Relaxed surfaces of Mn3Si (I4/mmm)

Miller indices refer to the conventional cell with roughly a = 3.7 Å, c = 7.1 Å. A slab's termination, or an adsorbate's site, needn't be the most stable one. Unless it was free, the lattice is the bulk crystal's, which may come from another functional.

A (112) slab (18 Mn and 6 Si atoms, net moment 12.9 μB), relaxed in r2SCAN:
24
Lattice="4.39 0 0 0 5.2217 0 0 0 24.7747" pbc="T T F"
Mn 2.196 1.317 6.993
Mn 2.196 3.905 6.993
Mn 0.011 0 7.11
Si 0.026 2.611 7.093
Si 2.794 0 9.241
Mn 0.599 1.304 9.248
Mn 2.8 2.611 9.202
Mn 0.599 3.918 9.248
Mn 1.282 0 11.336
Mn 3.477 1.311 11.334
Si 1.281 2.611 11.339
Mn 3.477 3.91 11.334
Si 4.125 0 13.436
Mn 1.929 1.299 13.44
Mn 4.124 2.611 13.438
Mn 1.929 3.922 13.44
Mn 0.418 1.307 15.527
Si 2.613 2.611 15.533
Mn 0.418 3.915 15.527
Mn 2.606 0 15.573
Si 0.991 0 17.682
Mn 1.005 2.611 17.665
Mn 3.21 1.294 17.782
Mn 3.21 3.928 17.782

A (100) slab (18 Mn and 6 Si atoms, net moment 10.4 μB), relaxed in r2SCAN:
24
Lattice="3.6923 0 0 0 7.0585 0 0 0 23.5108" pbc="T T F"
Mn 0 0 6.979
Mn 1.846 1.847 7.048
Mn 1.846 5.211 7.048
Si 0 3.529 7.193
Si 1.846 0 8.944
Mn 0 1.731 8.987
Mn 1.846 3.529 9.004
Mn 0 5.327 8.987
Mn 0 0 10.828
Mn 1.846 1.765 10.834
Si 0 3.529 10.839
Mn 1.846 5.294 10.834
Si 1.846 0 12.671
Mn 0 1.765 12.677
Mn 1.846 3.529 12.683
Mn 0 5.294 12.677
Mn 0 0 14.507
Mn 1.846 1.798 14.524
Mn 1.846 5.261 14.524
Si 0 3.529 14.567
Si 1.846 0 16.318
Mn 0 1.682 16.463
Mn 1.846 3.529 16.532
Mn 0 5.376 16.463

A (312) slab (30 Mn and 10 Si atoms, net moment 19.4 μB), relaxed in r2SCAN:
40
Lattice="4.39 0 0 2.569 9.8872 0 0 0 24.2567" pbc="T T F"
Mn 4.352 0.032 6.983
Mn 1.963 7.336 6.969
Mn 0.66 2.532 7.152
Si 5.59 4.941 7.214
Mn 4.719 9.222 8.107
Si 2.856 1.835 8.234
Mn 3.38 4.291 8.185
Mn 4.148 6.718 8.182
Mn 0.637 1.071 9.348
Si 2.558 8.496 9.322
Mn 1.263 3.563 9.38
Mn 1.913 6.036 9.402
Mn 2.829 0.391 10.43
Mn 3.474 2.864 10.483
Si 4.107 5.332 10.477
Mn 4.748 7.813 10.451
Si 1.281 2.174 11.582
Mn 1.927 4.642 11.598
Mn 2.565 7.139 11.565
Mn 3.213 9.608 11.583
Mn 3.477 1.489 12.674
Mn 4.126 3.959 12.692
Mn 4.763 6.455 12.659
Si 5.41 8.924 12.674
Mn 1.293 0.819 13.827
Mn 1.942 3.285 13.805
Si 2.584 5.766 13.779
Mn 3.217 8.234 13.773
Mn 3.485 0.139 14.909
Si 4.133 2.602 14.935
Mn 4.778 5.062 14.854
Mn 5.428 7.534 14.877
Si 3.835 9.262 16.023
Mn 1.972 1.876 16.15
Mn 2.543 4.379 16.075
Mn 3.31 6.807 16.072
Si 5.491 6.156 17.043
Mn 6.031 8.566 17.104
Mn 4.16 1.178 17.274
Mn 4.728 3.761 17.287

A (213) slab (54 Mn and 18 Si atoms, net moment 36.6 μB), relaxed in r2SCAN:
72
Lattice="4.39 0 0 -1.2845 16.2179 0 0 0 26.4445" pbc="T T F"
Mn -1.25 16.018 7.033
Mn 2.212 1.169 7.423
Mn -0.629 9.28 7.456
Si 0.048 2.469 7.743
Si 1.6 10.615 7.781
Mn -0.625 11.933 7.836
Mn 2.208 3.777 7.952
Mn 0.013 5.012 8.442
Mn 1.561 13.176 8.376
Mn 2.189 6.391 8.655
Mn -0.653 14.421 8.842
Si 0.007 7.565 9.182
Si 1.538 15.674 9.201
Mn 0.619 0.704 9.523
Mn 2.144 8.837 9.487
Mn 2.82 2.002 9.82
Mn -0.033 10.126 9.793
Mn 0.615 3.234 10.184
Mn 2.165 11.375 10.164
Si 2.803 4.499 10.513
Si -0.025 12.611 10.514
Mn 0.605 5.75 10.851
Mn 2.168 13.869 10.86
Mn 2.799 7.012 11.16
Mn -0.014 15.137 11.207
Mn 3.473 0.189 11.549
Mn 0.612 8.285 11.534
Si 1.291 1.437 11.882
Si 2.822 9.538 11.859
Mn 3.485 2.696 12.207
Mn 0.63 10.798 12.194
Mn 2.828 12.061 12.538
Mn 1.29 3.958 12.556
Mn 3.492 5.228 12.89
Mn 0.636 13.327 12.881
Si 1.284 6.479 13.222
Si 2.837 14.588 13.222
Mn 3.467 7.73 13.555
Mn 0.649 15.849 13.563
Mn 4.131 0.897 13.906
Mn 1.279 9 13.888
Mn 3.474 10.262 14.237
Mn 1.939 2.16 14.25
Si -0.253 3.42 14.586
Si 1.278 11.521 14.562
Mn 1.957 4.673 14.91
Mn -0.904 12.77 14.896
Mn 1.299 14.039 15.237
Mn -0.23 5.947 15.285
Mn 1.964 7.208 15.593
Mn -0.884 15.307 15.584
Si 2.594 0.347 15.93
Si -0.234 8.459 15.931
Mn 0.404 1.583 16.28
Mn 1.954 9.724 16.26
Mn -0.251 10.956 16.625
Mn 2.602 2.832 16.652
Mn 1.95 12.254 16.922
Mn 0.425 4.121 16.957
Si -0.253 13.502 17.243
Si 2.562 5.393 17.263
Mn 1.937 14.755 17.603
Mn 0.38 6.568 17.79
Mn 2.556 7.946 18.002
Mn -0.276 16 18.068
Mn 0.361 9.181 18.492
Mn 3.194 1.025 18.608
Si 0.969 2.343 18.664
Si 2.521 10.489 18.701
Mn 3.198 3.678 18.988
Mn 0.357 11.789 19.022
Mn 2.535 13.158 19.412

A (301) slab (54 Mn and 18 Si atoms, net moment 32.9 μB), relaxed in r2SCAN:
72
Lattice="3.6923 0 0 0 21.495 0 0 0 25.1923" pbc="T T F"
Mn 0 21.393 6.894
Mn 1.846 1.701 7.409
Mn 0 12.486 7.454
Si 0 3.372 7.789
Si 1.846 14.158 7.806
Mn 1.846 5.088 7.905
Mn 0 15.857 7.93
Mn 0 6.959 8.199
Mn 1.846 17.783 8.156
Mn 1.846 8.829 8.519
Mn 0 19.479 8.613
Si 0 10.511 9.015
Si 1.846 21.162 8.965
Mn 0 1.343 9.28
Mn 1.846 12.116 9.281
Mn 1.846 3.128 9.574
Mn 0 13.894 9.588
Mn 0 4.897 9.845
Mn 1.846 15.684 9.851
Si 1.846 6.626 10.111
Si 0 17.392 10.12
Mn 0 8.364 10.43
Mn 1.846 19.101 10.472
Mn 1.846 10.11 10.785
Mn 0 20.84 10.793
Mn 1.846 1.097 11.103
Mn 0 11.871 11.131
Si 0 2.832 11.395
Si 1.846 13.595 11.409
Mn 1.846 4.566 11.675
Mn 0 15.331 11.688
Mn 0 6.309 11.954
Mn 1.846 17.067 11.975
Mn 1.846 8.053 12.269
Mn 0 18.802 12.293
Si 0 9.796 12.596
Si 1.846 20.544 12.596
Mn 0 0.79 12.9
Mn 1.846 11.539 12.923
Mn 1.846 2.525 13.217
Mn 0 13.283 13.239
Mn 0 4.261 13.505
Mn 1.846 15.026 13.518
Si 1.846 5.997 13.783
Si 0 16.76 13.797
Mn 0 7.721 14.061
Mn 1.846 18.495 14.09
Mn 1.846 9.482 14.408
Mn 0 20.247 14.399
Mn 1.846 0.492 14.721
Mn 0 11.228 14.762
Si 0 2.2 15.073
Si 1.846 12.966 15.082
Mn 1.846 3.909 15.341
Mn 0 14.696 15.347
Mn 0 5.698 15.604
Mn 1.846 16.465 15.618
Mn 1.846 7.476 15.912
Mn 0 18.249 15.912
Si 0 9.081 16.177
Si 1.846 19.925 16.227
Mn 0 0.114 16.579
Mn 1.846 10.763 16.673
Mn 1.846 1.809 17.037
Mn 0 12.633 16.994
Mn 0 3.735 17.263
Mn 1.846 14.504 17.287
Si 1.846 5.434 17.386
Si 0 16.22 17.403
Mn 0 7.106 17.738
Mn 1.846 17.891 17.784
Mn 0 19.695 18.298

A (213) slab (27 Mn and 9 Si atoms, net moment 18.3 μB), relaxed in r2SCAN with the first 14 atoms held:
36
Lattice="4.39 0 0 1.5528 8.109 0 0 0 26.1066" pbc="T T F"
Mn 2.837 7.022 10.857
Mn 3.48 0.174 11.195
Si 1.284 1.435 11.533
Mn 3.48 2.696 11.871
Mn 1.284 3.957 12.209
Mn 3.48 5.218 12.546
Si 1.284 6.479 12.884
Mn 3.48 7.74 13.222
Mn 4.122 0.892 13.56
Mn 1.927 2.153 13.898
Si 4.122 3.414 14.236
Mn 1.927 4.675 14.574
Mn 4.122 5.936 14.912
Mn 1.927 7.197 15.25
Mn 2.24 1.16 7.133
Si 4.47 2.495 7.459
Mn 2.247 3.793 7.551
Mn 4.438 5.019 8.11
Mn 2.216 6.38 8.35
Si 4.422 7.559 8.854
Mn 0.618 0.72 9.165
Mn 2.825 2.007 9.473
Mn 0.624 3.248 9.856
Si 2.815 4.507 10.175
Mn 5.018 5.757 10.524
Si 2.577 0.353 15.592
Mn 0.393 1.599 15.944
Mn 2.584 2.843 16.3
Mn 4.785 4.142 16.598
Si 2.582 5.394 16.923
Mn 4.771 6.643 17.272
Mn 2.562 7.897 17.728
Mn 3.198 1.044 18.194
Si 0.967 2.372 18.37
Mn 3.192 3.669 18.701
Mn 0.976 5.049 19.085

A (301) slab (27 Mn and 9 Si atoms, net moment 16.5 μB), relaxed in r2SCAN with the first 14 atoms held:
36
Lattice="3.6923 0 0 -1.8462 10.7475 0 0 0 24.8892" pbc="T T F"
Mn 0 8.375 10.474
Mn 1.846 10.113 10.777
Mn 1.846 1.104 11.081
Si 0 2.843 11.384
Mn 1.846 4.581 11.687
Mn 0 6.319 11.99
Mn 1.846 8.058 12.293
Si 0 9.796 12.596
Mn 0 0.787 12.899
Mn 1.846 2.525 13.202
Mn 0 4.264 13.506
Si 1.846 6.002 13.809
Mn 0 7.741 14.112
Mn 1.846 9.479 14.415
Mn 1.846 10.658 6.89
Mn 1.846 1.728 7.395
Si 0 3.4 7.795
Mn 1.846 5.107 7.916
Mn 0 7.046 8.163
Mn 1.846 8.741 8.61
Si 0 10.43 8.949
Mn 0 1.357 9.265
Mn 1.846 3.149 9.575
Mn 0 4.942 9.845
Si 1.846 6.652 10.122
Mn 1.846 0.478 14.747
Si 0 2.208 15.056
Mn 1.846 3.929 15.324
Mn 0 5.697 15.618
Mn 1.846 7.487 15.946
Si 0 9.097 16.213
Mn 0 0.032 16.669
Mn 1.846 1.885 16.971
Mn 0 3.716 17.274
Si 1.846 5.423 17.399
Mn 0 7.098 17.759

A (310) slab (54 Mn and 18 Si atoms, net moment 38.8 μB), relaxed in r2SCAN:
72
Lattice="7.0585 0 0 0 11.6762 0 0 0 24.7885" pbc="T T F"
Mn 1.719 1.649 6.977
Mn 5.34 1.649 6.977
Mn 3.529 5.902 7.595
Mn 0 11.573 7.651
Si 3.529 0.051 7.752
Si 0 5.896 7.766
Mn 1.674 4.135 8.246
Mn 5.385 4.135 8.246
Mn 1.873 9.911 8.184
Mn 5.186 9.911 8.184
Mn 3.529 2.427 8.682
Mn 0 8.136 8.742
Si 0 2.322 8.836
Si 3.529 8.198 8.944
Mn 1.752 0.591 9.485
Mn 5.306 0.591 9.485
Mn 1.797 6.462 9.466
Mn 5.262 6.462 9.466
Si 3.529 4.66 10.048
Si 0 10.472 10.02
Mn 0 4.689 10.072
Mn 3.529 10.519 10.073
Mn 1.777 2.906 10.638
Mn 5.282 2.906 10.638
Mn 1.744 8.75 10.65
Mn 5.315 8.75 10.65
Mn 0 1.168 11.209
Si 3.529 1.18 11.201
Si 0 6.999 11.241
Mn 3.529 6.996 11.258
Mn 1.771 5.247 11.829
Mn 5.287 5.247 11.829
Mn 1.761 11.093 11.803
Mn 5.298 11.093 11.803
Si 0 3.503 12.394
Mn 3.529 3.503 12.394
Mn 0 9.341 12.394
Si 3.529 9.341 12.394
Mn 1.771 1.759 12.96
Mn 5.287 1.759 12.96
Mn 1.761 7.588 12.985
Mn 5.298 7.588 12.985
Si 0 0.007 13.548
Mn 3.529 0.01 13.531
Mn 0 5.837 13.579
Si 3.529 5.826 13.588
Mn 1.744 9.932 14.139
Mn 5.315 9.932 14.139
Mn 1.777 4.099 14.151
Mn 5.282 4.099 14.151
Mn 0 2.317 14.717
Si 3.529 2.346 14.741
Mn 3.529 8.163 14.715
Si 0 8.21 14.769
Mn 1.797 0.543 15.322
Mn 5.262 0.543 15.322
Mn 1.752 6.415 15.304
Mn 5.306 6.415 15.304
Si 3.529 10.484 15.845
Si 0 4.683 15.953
Mn 0 10.546 16.046
Mn 3.529 4.579 16.107
Mn 1.674 2.871 16.542
Mn 5.385 2.871 16.542
Mn 1.873 8.771 16.604
Mn 5.186 8.771 16.604
Si 0 1.11 17.023
Si 3.529 6.954 17.037
Mn 0 7.109 17.137
Mn 3.529 1.104 17.194
Mn 1.719 5.357 17.811
Mn 5.34 5.357 17.811

A (001) slab (12 Mn and 4 Si atoms, net moment 7.1 μB), relaxed in r2SCAN with the first 8 atoms held:
16
Lattice="3.6923 0 0 0 3.6923 0 0 0 26.6324" pbc="T T F"
Mn 1.846 0 10.669
Mn 0 1.846 10.669
Mn 0 0 12.434
Si 1.846 1.846 12.434
Mn 1.846 0 14.198
Mn 0 1.846 14.198
Si 0 0 15.963
Mn 1.846 1.846 15.963
Mn 1.846 0 7.034
Mn 0 1.846 7.034
Mn 1.846 1.846 8.854
Si 0 0 8.964
Mn 1.846 0 17.722
Mn 0 1.846 17.722
Si 1.846 1.846 19.306
Mn 0 0 19.623

A (116) slab (36 Mn and 12 Si atoms, net moment 23 μB), relaxed in r2SCAN:
48
Lattice="5.2217 0 0 0 8.591 0 0 0 26.0782" pbc="T T F"
Mn 1.3 4.34 7.02
Mn 3.922 4.34 7.02
Mn 0 8.551 7.028
Si 2.611 0.134 7.2
Mn 2.611 6.331 7.986
Mn 1.307 1.907 8.219
Mn 3.915 1.907 8.219
Si 0 6.222 8.274
Mn 0 3.81 9.273
Si 2.611 3.845 9.317
Mn 1.307 8.116 9.273
Mn 3.915 8.116 9.273
Mn 1.323 5.743 10.326
Mn 3.899 5.743 10.326
Si 0 1.434 10.389
Mn 2.611 1.448 10.369
Mn 1.3 3.36 11.438
Mn 3.922 3.36 11.438
Mn 0 7.654 11.407
Si 2.611 7.661 11.427
Mn 1.306 0.985 12.516
Mn 3.915 0.985 12.516
Si 0 5.279 12.489
Mn 2.611 5.282 12.483
Mn 0 2.898 13.595
Si 2.611 2.901 13.589
Mn 1.305 7.194 13.562
Mn 3.917 7.194 13.562
Mn 1.311 4.82 14.64
Mn 3.911 4.82 14.64
Si 0 0.518 14.651
Mn 2.611 0.526 14.671
Mn 0 6.732 15.71
Si 2.611 6.746 15.689
Mn 1.288 2.436 15.752
Mn 3.934 2.436 15.752
Mn 1.304 0.063 16.805
Mn 3.918 0.063 16.805
Si 0 4.334 16.761
Mn 2.611 4.37 16.805
Si 2.611 1.957 17.804
Mn 1.304 6.273 17.859
Mn 3.918 6.273 17.859
Mn 0 1.848 18.092
Si 0 8.045 18.878
Mn 1.311 3.84 19.058
Mn 3.911 3.84 19.058
Mn 2.611 8.22 19.05
